Relaxed structures from a DFT study of an O vacancy near the interface of amorphous Al2O3 on amorphous SiO2

They can include metastable forms and reference structures, such as a clean host or a free molecule. Learned potentials proposed many of the starting structures, and made any amorphous part.

A reaction's end (Al52HO147Si35, charge +1), relaxed in r2SCAN:
235
Lattice="11 0 0 0 11 0 0 0 24.3453" pbc="T T T"
Al 2.405 8.373 0.027
Al 5.355 0.992 0.108
Al 2.505 2.897 0.134
O 2.889 6.33 0.188
Si 7.144 7.409 0.228
O 4.209 8.686 0.348
O 1.058 1.935 0.372
Si 8.921 5.148 0.407
O 4.08 2.15 0.506
Al 6.021 4.806 0.568
O 2.389 10.273 0.597
Al 0.888 0.196 0.749
Al 10.532 2.797 0.844
O 7.671 4.341 1.138
O 9.454 1.527 1.178
O 6.086 6.539 1.168
Al 9.873 7.753 1.211
O 8.111 8.306 1.229
Al 3.844 9.99 1.591
O 5.144 0.174 1.721
O 9.555 6.035 1.653
O 1.892 7.978 1.689
O 2.644 3.696 1.769
Al 2.401 6.295 1.922
O 5.454 4.1 2.065
Al 4.182 2.948 2.167
O 10.937 3.532 2.404
O 0.646 10.85 2.509
Al 8.514 1.258 2.559
O 10.551 8.512 2.587
Al 7.431 9.08 2.8
O 7.496 10.828 2.794
Al 5.445 6.763 2.896
Al 1.285 9.174 2.858
Al 7.147 4.102 2.985
Al 10.335 5.137 2.988
O 1.211 5.531 2.966
O 5.826 8.449 2.977
O 7.092 2.26 3.11
Al 5.922 0.857 3.218
Al 1.532 3.679 3.202
O 3.701 6.43 3.178
O 3.093 9.843 3.18
O 4.418 1.981 3.622
O 8.774 4.364 3.69
Al 0.33 0.853 3.916
O 1.651 1.996 3.939
O 6.365 5.598 3.921
O 9.614 1.347 3.958
O 8.425 8.377 4.05
O 10.193 6.253 4.335
Al 10.237 7.98 4.308
O 2.789 4.068 4.442
O 1.013 8.546 4.514
Al 3.859 10.266 4.684
O 5.539 10.842 4.679
Al 3.028 5.762 4.769
Al 3.168 2.34 4.995
Al 9.167 5.159 5.345
Al 9.415 2.387 5.379
O 10.848 3.377 5.41
O 0.255 10.876 5.46
O 3.02 0.521 5.621
Al 6.232 5.923 5.74
Al 7.942 8.154 5.739
O 3.597 8.817 5.689
O 4.404 5.762 5.834
O 8.009 6.354 5.965
Al 1.879 8.331 5.988
Al 6.532 0.133 6.113
O 8.358 3.631 6.059
O 1.994 6.593 6.143
O 7.945 10.031 6.069
O 6.147 7.727 6.198
O 9.833 8.359 6.167
Al 9.692 10.407 6.436
Al 1.598 0.156 6.585
O 9.483 1.225 6.693
O 6.492 1.694 6.677
O 3.525 2.967 6.7
O 10.289 5.486 6.759
Al 10.973 3.93 7.046
O 6.088 4.61 7.026
Al 4.731 8.404 6.955
Al 7.109 3.196 7.177
Al 4.326 4.573 7.274
H 6.769 9.552 7.257
O 5.848 9.911 7.324
O 1.691 9.522 7.372
Al 9.815 6.917 7.646
O 1.242 1.454 7.697
O 1.547 4.244 7.692
Al 1.831 5.958 7.873
O 9.971 10.48 8.204
Al 10.468 1.283 8.324
Al 2.497 2.81 8.252
O 3.555 5.928 8.342
O 10.112 3.085 8.382
O 0.457 6.997 8.468
O 8.692 8.105 8.485
O 4.066 8.868 8.541
O 8.731 5.679 8.785
O 7.346 3.315 8.975
O 4.237 3.651 8.991
Al 2.451 9.422 9.024
Al 5.814 9.556 9.188
Al 8.655 9.753 9.201
Al 8.986 4.028 9.374
Al 7.752 6.966 9.443
O 6.189 7.834 9.649
O 5.157 0.136 9.711
Al 5.819 3.67 9.845
O 1.903 2.737 9.941
O 2.491 10.913 9.949
Al 3.705 5.339 10.149
O 10.853 0.962 10.161
O 1.748 5.473 10.15
Al 0.681 6.915 10.248
O 1.919 8.235 10.291
O 5.611 5.282 10.444
Al 6.621 0.766 10.607
O 8.297 1.233 10.73
Al 1.574 1.251 10.825
O 9.356 9.852 10.794
O 9.788 4.142 10.918
Si 9.622 0.383 11.141
O 5.908 2.447 11.143
Al 4.033 10.871 11.11
O 7.786 6.743 11.176
O 4.001 6.861 11.152
O 10.322 7.283 11.193
Al 1.482 3.969 11.273
Al 5.864 6.93 11.288
Si 2.943 7.997 11.621
O 3.294 4.157 11.687
O 3.733 9.333 11.822
O 5.783 10.974 11.981
O 3.076 0.994 12.082
O 0.901 2.354 12.192
Si 9.067 7.102 12.172
O 7.589 4.017 12.259
Si 9.181 4.312 12.417
O 0.886 4.985 12.588
O 10.076 0.636 12.667
Si 6.422 3.022 12.65
O 1.978 7.414 12.757
O 6.02 7.784 12.815
O 9.276 5.776 13.068
O 8.59 8.282 13.159
Si 10.732 1.986 13.305
Si 3.668 4.056 13.291
O 9.716 3.206 13.431
O 5.28 3.911 13.357
O 6.862 1.725 13.518
Si 6.081 0.283 13.552
Si 1.611 6.02 13.562
Si 3.218 1.131 13.725
Si 7.096 8.435 13.823
O 3.076 2.718 14.01
O 3.043 5.349 14.037
O 6.887 10.044 14.136
O 4.643 0.556 14.223
O 2.118 0.211 14.445
O 0.102 1.68 14.833
O 0.643 6.449 14.755
O 7.066 7.741 15.275
Si 1.037 0.611 15.595
O 0.241 10.344 16.144
Si 10.96 6.526 16.205
O 9.783 5.431 16.433
O 10.308 7.988 16.455
O 1.804 1.315 16.801
Si 6.869 7.842 16.873
O 5.393 7.284 17.226
O 1.135 6.275 17.271
Si 10.673 9.332 17.272
O 7.082 9.417 17.328
O 8.143 1.186 17.614
O 7.793 6.724 17.586
O 1.694 3.736 17.664
Si 8.838 5.512 17.761
O 3.193 8.307 17.908
O 8.19 4.01 17.96
Si 1.854 2.211 18.126
O 9.442 9.986 18.062
Si 7.957 10.59 18.096
Si 1.859 5.23 18.246
O 3.419 5.673 18.256
Si 4.213 7.098 18.279
O 0.707 8.975 18.444
Si 8.004 2.519 18.602
O 3.289 1.99 18.846
O 9.762 6.044 18.988
Si 2.203 8.98 18.985
O 0.736 1.696 19.208
O 6.518 2.29 19.244
O 2.635 10.494 19.241
O 7.287 10.771 19.574
O 1.129 5.223 19.703
O 4.719 7.25 19.83
Si 3.328 0.771 19.916
O 9.05 2.424 19.864
O 4.83 0.403 20.24
Si 6.332 0.955 20.166
Si 10.686 5.721 20.278
O 2.336 8.099 20.341
Si 0.793 1.37 20.814
Si 3.668 7.503 21.044
O 9.747 4.691 21.091
O 2.38 1.198 21.187
Si 9.588 3.122 21.239
O 10.969 0.076 21.302
O 0.006 6.83 21.375
O 0.077 2.582 21.601
O 6.628 1.345 21.679
O 3.375 6.178 21.909
O 4.305 8.607 22.041
O 9.903 8.947 22.155
O 8.576 2.832 22.465
Si 0.021 7.854 22.604
Si 10.1 10.489 22.554
O 8.674 0.215 22.747
Si 7.723 1.509 22.836
O 1.526 8.359 22.914
O 2.495 4.055 23.245
Si 3.438 5.349 23.288
Si 5.062 9.136 23.328
O 5.122 10.708 23.357
O 6.482 8.361 23.493
O 4.969 4.896 23.596
O 8.019 6.218 23.871
O 10.825 10.485 23.986
O 10.522 7.315 24.051
O 6.889 1.723 24.206
O 10.038 4.171 24.228

A reaction's end (Al52HO147Si35, charge +1), relaxed in HSE06:
235
Lattice="11 0 0 0 11 0 0 0 24.3453" pbc="T T T"
Al 2.391 8.394 0.041
Al 5.38 0.998 0.119
Al 2.525 2.902 0.143
O 2.894 6.337 0.203
Si 7.137 7.406 0.258
O 1.069 1.952 0.38
Si 8.911 5.143 0.42
O 4.19 8.71 0.354
O 4.1 2.154 0.511
Al 6.018 4.813 0.594
O 2.361 10.282 0.601
Al 0.863 0.216 0.753
Al 10.54 2.8 0.858
O 9.492 1.513 1.213
O 7.666 4.344 1.16
O 6.082 6.537 1.194
Al 9.864 7.749 1.218
O 8.106 8.293 1.257
O 9.571 6.026 1.649
Al 3.827 10.03 1.584
O 5.15 0.19 1.734
O 1.887 7.986 1.7
O 2.669 3.692 1.774
Al 2.413 6.311 1.934
O 5.461 4.097 2.089
Al 4.199 2.933 2.178
O 10.947 3.537 2.414
O 0.627 10.862 2.511
Al 8.527 1.247 2.576
O 10.538 8.514 2.587
Al 7.434 9.078 2.831
O 7.506 10.822 2.788
Al 5.462 6.76 2.926
Al 1.272 9.191 2.857
Al 7.152 4.094 2.999
Al 10.346 5.137 2.991
O 1.223 5.529 2.963
O 5.838 8.439 2.994
O 7.108 2.255 3.108
Al 5.947 0.849 3.248
Al 1.552 3.681 3.192
O 3.715 6.426 3.187
O 3.083 9.883 3.169
O 4.434 1.982 3.639
O 8.781 4.362 3.702
Al 0.338 0.883 3.915
O 1.679 1.997 3.906
O 6.389 5.595 3.947
O 9.608 1.331 3.988
O 8.419 8.383 4.088
O 10.184 6.252 4.33
Al 10.221 7.98 4.313
O 2.786 4.064 4.452
O 0.994 8.558 4.504
Al 3.876 10.308 4.663
O 5.567 10.838 4.691
Al 3.055 5.752 4.766
Al 3.176 2.343 4.995
Al 9.14 5.173 5.338
Al 9.413 2.359 5.414
O 10.889 3.273 5.44
O 0.278 10.897 5.454
O 3.023 0.545 5.614
O 3.582 8.83 5.616
O 4.42 5.72 5.834
Al 6.239 5.934 5.765
Al 7.921 8.204 5.792
O 8.029 6.38 6.027
Al 1.894 8.339 5.95
O 8.384 3.633 6.082
O 2.012 6.599 6.106
O 8 10.03 6.107
Al 6.536 0.032 6.212
O 6.136 7.728 6.172
O 9.863 8.336 6.173
Al 9.727 10.415 6.397
Al 1.618 0.158 6.581
O 9.504 1.212 6.743
O 6.579 1.649 6.666
O 3.536 2.97 6.72
O 10.313 5.449 6.721
Al 4.763 8.543 6.86
Al 10.976 3.896 7.04
O 6.104 4.596 7.042
Al 7.113 3.167 7.173
Al 4.34 4.565 7.276
O 5.66 9.998 7.289
O 1.73 9.518 7.351
Al 9.815 6.875 7.583
O 1.282 1.445 7.718
O 1.536 4.233 7.705
Al 1.829 5.949 7.801
O 10.155 10.444 8.148
Al 10.517 1.289 8.306
Al 2.507 2.818 8.256
O 3.522 5.888 8.336
O 10.131 3.079 8.402
O 0.461 6.951 8.451
O 8.747 8.06 8.474
O 4.048 8.761 8.527
O 8.729 5.667 8.768
O 7.345 3.305 8.987
O 4.262 3.658 9.021
Al 2.466 9.388 9.001
Al 5.707 9.542 8.994
H 7.424 10.236 9.002
Al 8.958 9.647 9.118
Al 8.982 4.026 9.357
Al 7.771 6.963 9.441
O 6.292 7.982 9.682
O 5.273 0.054 9.802
Al 5.844 3.735 9.849
O 1.938 2.716 9.959
O 2.537 10.881 9.95
Al 3.704 5.357 10.128
O 10.836 0.952 10.153
O 1.759 5.453 10.207
Al 0.688 6.881 10.228
O 1.908 8.226 10.28
O 5.644 5.364 10.39
O 8.223 1.125 10.662
Al 6.528 0.897 10.765
Al 1.589 1.224 10.82
O 9.379 9.834 10.766
O 9.698 4.123 10.931
Si 9.59 0.377 11.111
O 4.014 6.883 11.126
Al 4.036 10.813 11.146
O 5.908 2.55 11.213
O 7.792 6.749 11.174
O 10.321 7.285 11.16
Al 1.536 3.946 11.297
Al 5.875 7.008 11.261
Si 2.92 7.976 11.613
O 3.332 4.167 11.718
O 3.691 9.308 11.882
O 5.728 0.028 12.074
O 3.088 0.969 12.094
O 0.894 2.306 12.183
Si 9.075 7.119 12.158
O 7.569 4.08 12.394
Si 9.173 4.334 12.445
O 9.989 0.662 12.636
O 0.888 4.915 12.62
O 1.946 7.359 12.718
Si 6.403 3.089 12.752
O 6.028 7.84 12.794
O 9.313 5.806 13.061
O 8.59 8.302 13.142
Si 10.707 1.974 13.286
Si 3.647 4.069 13.331
O 9.73 3.22 13.436
O 5.255 3.947 13.461
Si 6.054 0.317 13.641
O 6.836 1.758 13.569
Si 1.581 5.995 13.566
Si 3.204 1.129 13.738
Si 7.099 8.463 13.817
O 3.049 2.715 14.003
O 3.01 5.352 14.075
O 6.891 10.07 14.158
O 4.62 0.587 14.309
O 2.101 0.203 14.437
O 0.611 6.463 14.737
O 0.054 1.621 14.805
O 7.05 7.753 15.258
Si 1.021 0.6 15.586
Si 10.952 6.532 16.197
O 0.267 10.326 16.163
O 9.78 5.437 16.426
O 10.305 7.991 16.463
O 1.778 1.358 16.76
Si 6.862 7.851 16.858
O 1.143 6.281 17.239
O 5.386 7.311 17.226
Si 10.68 9.325 17.288
O 7.097 9.422 17.304
O 8.138 1.19 17.586
O 7.778 6.721 17.555
O 1.705 3.759 17.657
Si 8.825 5.517 17.744
O 8.177 4.015 17.928
O 3.198 8.326 17.926
Si 1.855 2.23 18.096
O 9.447 9.999 18.056
Si 7.961 10.597 18.076
Si 1.859 5.252 18.234
O 3.416 5.696 18.252
Si 4.214 7.115 18.287
O 0.706 8.958 18.462
Si 7.999 2.525 18.571
O 3.294 1.987 18.792
O 9.739 6.059 18.972
Si 2.203 8.988 19.003
O 0.743 1.718 19.177
O 6.518 2.294 19.217
O 2.609 10.51 19.239
O 7.279 10.777 19.542
O 1.111 5.26 19.678
O 9.051 2.44 19.821
O 4.725 7.25 19.835
Si 3.323 0.789 19.882
Si 6.325 0.959 20.134
O 4.824 0.412 20.195
Si 10.668 5.744 20.262
O 2.358 8.116 20.358
Si 0.801 1.398 20.782
O 2.389 1.245 21.149
O 9.733 4.703 21.058
Si 3.687 7.509 21.058
Si 9.58 3.134 21.199
O 10.99 0.103 21.274
O 10.985 6.838 21.371
O 6.619 1.334 21.648
O 0.071 2.606 21.557
O 3.397 6.188 21.927
O 4.331 8.611 22.047
O 9.927 8.975 22.12
O 8.562 2.838 22.413
Si 10.118 10.515 22.521
Si 0.01 7.866 22.6
O 8.689 0.234 22.7
Si 7.721 1.512 22.795
O 1.518 8.342 22.929
O 2.512 4.064 23.259
Si 3.448 5.36 23.307
Si 5.064 9.142 23.347
O 5.125 10.713 23.375
O 6.476 8.364 23.531
O 4.975 4.905 23.619
O 8.001 6.212 23.895
O 10.835 10.524 23.95
O 10.479 7.346 24.038
O 6.907 1.72 24.172
O 10.009 4.152 24.236

A reaction's end (Al52HO147Si35, charge +1), relaxed in HSE06:
235
Lattice="11 0 0 0 11 0 0 0 24.3453" pbc="T T T"
Al 2.374 8.402 0.038
Al 5.347 1.033 0.063
Al 2.505 2.926 0.136
O 2.889 6.348 0.203
Si 7.139 7.448 0.261
O 4.17 8.741 0.328
O 1.057 1.97 0.375
Si 8.909 5.179 0.422
O 4.09 2.202 0.499
Al 6.021 4.854 0.591
O 2.322 10.295 0.603
Al 0.823 0.237 0.764
Al 10.537 2.834 0.851
O 9.511 1.528 1.198
O 7.664 4.381 1.165
O 6.076 6.577 1.185
Al 9.874 7.767 1.22
O 8.12 8.317 1.261
Al 3.802 10.058 1.557
O 5.133 0.206 1.663
O 9.564 6.049 1.662
O 1.879 7.992 1.698
O 2.639 3.735 1.762
Al 2.404 6.315 1.936
O 5.451 4.154 2.089
Al 4.18 2.999 2.162
O 10.931 3.569 2.411
O 0.621 10.88 2.528
Al 8.538 1.281 2.559
O 10.546 8.538 2.589
O 7.514 10.858 2.734
Al 7.442 9.114 2.825
Al 5.46 6.784 2.921
Al 1.281 9.208 2.856
Al 7.145 4.134 3.004
Al 10.334 5.161 3.008
O 1.215 5.552 2.987
O 5.857 8.456 3.002
Al 5.932 0.899 3.135
O 7.107 2.292 3.058
Al 1.534 3.704 3.202
O 3.712 6.448 3.183
O 3.086 9.887 3.155
O 4.421 2.015 3.592
O 8.771 4.375 3.741
Al 0.331 0.89 3.938
O 1.657 2.023 3.917
O 9.607 1.371 3.984
O 6.381 5.633 3.958
O 8.433 8.448 4.099
O 10.161 6.3 4.325
Al 10.224 8.024 4.315
O 2.806 4.079 4.43
O 1.002 8.576 4.514
O 5.57 10.87 4.534
Al 3.893 10.318 4.642
Al 3.063 5.765 4.761
Al 3.173 2.361 4.979
Al 9.422 2.426 5.399
O 10.897 3.344 5.449
Al 9.145 5.235 5.363
O 0.276 10.889 5.475
O 3.024 0.557 5.582
O 3.609 8.842 5.621
O 4.419 5.742 5.84
Al 6.222 5.996 5.788
Al 7.914 8.238 5.796
Al 1.929 8.344 5.946
Al 6.563 0.154 5.986
O 8 6.422 6.013
O 2.02 6.605 6.102
O 7.959 10.072 6.088
O 8.464 3.713 6.166
O 6.146 7.82 6.234
O 9.847 8.379 6.204
Al 9.688 10.449 6.413
O 6.66 1.763 6.452
Al 1.641 0.153 6.577
O 9.534 1.25 6.703
O 3.516 2.99 6.719
O 10.342 5.536 6.722
Al 4.807 8.692 6.891
O 5.456 10.34 7.03
Al 10.913 3.939 7.074
O 6.103 4.64 7.058
Al 7.127 3.229 7.157
Al 4.337 4.584 7.286
O 1.787 9.512 7.374
Al 9.893 6.973 7.594
O 1.274 1.41 7.731
O 1.498 4.24 7.725
Al 1.835 5.949 7.792
O 9.905 10.464 8.19
Al 10.489 1.25 8.31
Al 2.47 2.819 8.257
O 10.138 3.035 8.444
O 3.52 5.898 8.361
O 0.511 6.987 8.472
O 8.727 8.006 8.543
O 4.248 9.013 8.597
Al 5.745 10.241 8.731
O 8.849 5.53 8.8
O 7.292 3.252 8.981
O 4.229 3.653 9.03
Al 2.555 9.409 9.022
Al 8.578 9.685 9.087
Al 8.962 3.899 9.425
Al 7.926 6.771 9.499
H 6.388 8.365 9.506
O 6.252 7.402 9.591
O 5.186 0.529 9.758
Al 5.795 3.631 9.88
O 1.912 2.707 9.967
O 2.558 10.895 9.954
O 10.867 0.848 10.145
Al 3.7 5.31 10.167
O 1.775 5.432 10.243
Al 0.748 6.893 10.248
O 2.008 8.205 10.261
O 8.28 1.203 10.57
O 5.606 5.18 10.569
O 9.159 9.826 10.724
Al 6.593 0.974 10.791
Al 1.578 1.206 10.819
O 9.571 4.024 11.031
Si 9.569 0.33 11.059
Al 4.061 10.871 11.119
O 7.873 6.663 11.236
O 4.057 6.83 11.163
O 10.385 7.285 11.196
O 5.988 2.58 11.318
Al 1.535 3.919 11.329
Al 5.921 6.785 11.349
Si 3.004 7.97 11.615
O 3.314 4.096 11.774
O 3.766 9.322 11.824
O 5.787 10.98 11.999
O 3.078 0.96 12.104
O 0.865 2.27 12.183
Si 9.153 7.083 12.206
O 9.943 0.62 12.593
Si 9.155 4.303 12.563
O 0.897 4.91 12.637
O 7.546 4.141 12.687
O 2.009 7.359 12.715
O 6.074 7.733 12.806
Si 6.405 3.079 12.874
O 9.408 5.784 13.12
O 8.633 8.266 13.169
Si 10.682 1.905 13.28
Si 3.607 4.006 13.391
O 9.749 3.171 13.514
Si 6.069 0.252 13.592
O 6.858 1.689 13.585
O 5.203 3.856 13.58
Si 1.601 6 13.568
Si 3.195 1.08 13.747
Si 7.131 8.398 13.82
O 2.993 2.653 14.057
O 2.998 5.317 14.111
O 6.881 10.001 14.125
O 4.633 0.532 14.246
O 2.13 0.121 14.459
O 0.632 6.503 14.73
O 0.037 1.489 14.779
O 7.082 7.711 15.269
Si 1.035 0.531 15.589
Si 10.962 6.516 16.189
O 0.311 10.26 16.203
O 9.792 5.415 16.407
O 10.292 7.957 16.491
O 1.768 1.346 16.74
Si 6.878 7.818 16.865
O 1.154 6.251 17.225
O 5.395 7.289 17.217
Si 10.686 9.281 17.322
O 7.116 9.391 17.308
O 8.157 1.16 17.583
O 7.784 6.684 17.569
O 1.682 3.733 17.667
Si 8.844 5.488 17.732
O 8.2 3.984 17.909
O 3.192 8.281 17.916
Si 1.841 2.201 18.086
O 9.459 9.975 18.08
Si 7.973 10.571 18.081
Si 1.865 5.229 18.229
O 3.428 5.657 18.235
Si 4.22 7.079 18.273
O 0.702 8.903 18.5
Si 8.013 2.501 18.558
O 3.283 1.968 18.781
O 9.762 6.026 18.959
Si 2.212 8.958 18.998
O 0.735 1.668 19.165
O 6.525 2.277 19.189
O 2.624 10.484 19.195
O 7.28 10.762 19.541
O 1.135 5.262 19.682
O 9.056 2.424 19.818
O 4.736 7.217 19.819
Si 3.322 0.762 19.861
Si 6.326 0.951 20.118
O 4.827 0.401 20.179
Si 10.684 5.732 20.258
O 2.382 8.113 20.365
Si 0.797 1.363 20.773
Si 3.712 7.498 21.047
O 2.385 1.195 21.132
O 9.753 4.688 21.055
Si 9.597 3.119 21.19
O 10.971 0.086 21.285
O 10.983 6.835 21.365
O 0.091 2.59 21.538
O 6.62 1.351 21.626
O 3.403 6.191 21.925
O 4.372 8.6 22.023
O 9.907 8.959 22.136
O 8.589 2.819 22.412
Si 10.095 10.5 22.531
Si 0.005 7.857 22.599
O 8.662 0.214 22.699
Si 7.718 1.51 22.781
O 1.509 8.35 22.921
O 2.5 4.082 23.247
Si 3.445 5.371 23.308
Si 5.056 9.173 23.329
O 5.076 10.747 23.323
O 4.971 4.917 23.621
O 6.483 8.43 23.552
O 7.996 6.247 23.897
O 10.489 7.333 24.045
O 10.805 10.518 23.964
O 6.891 1.733 24.149
O 10 4.184 24.23
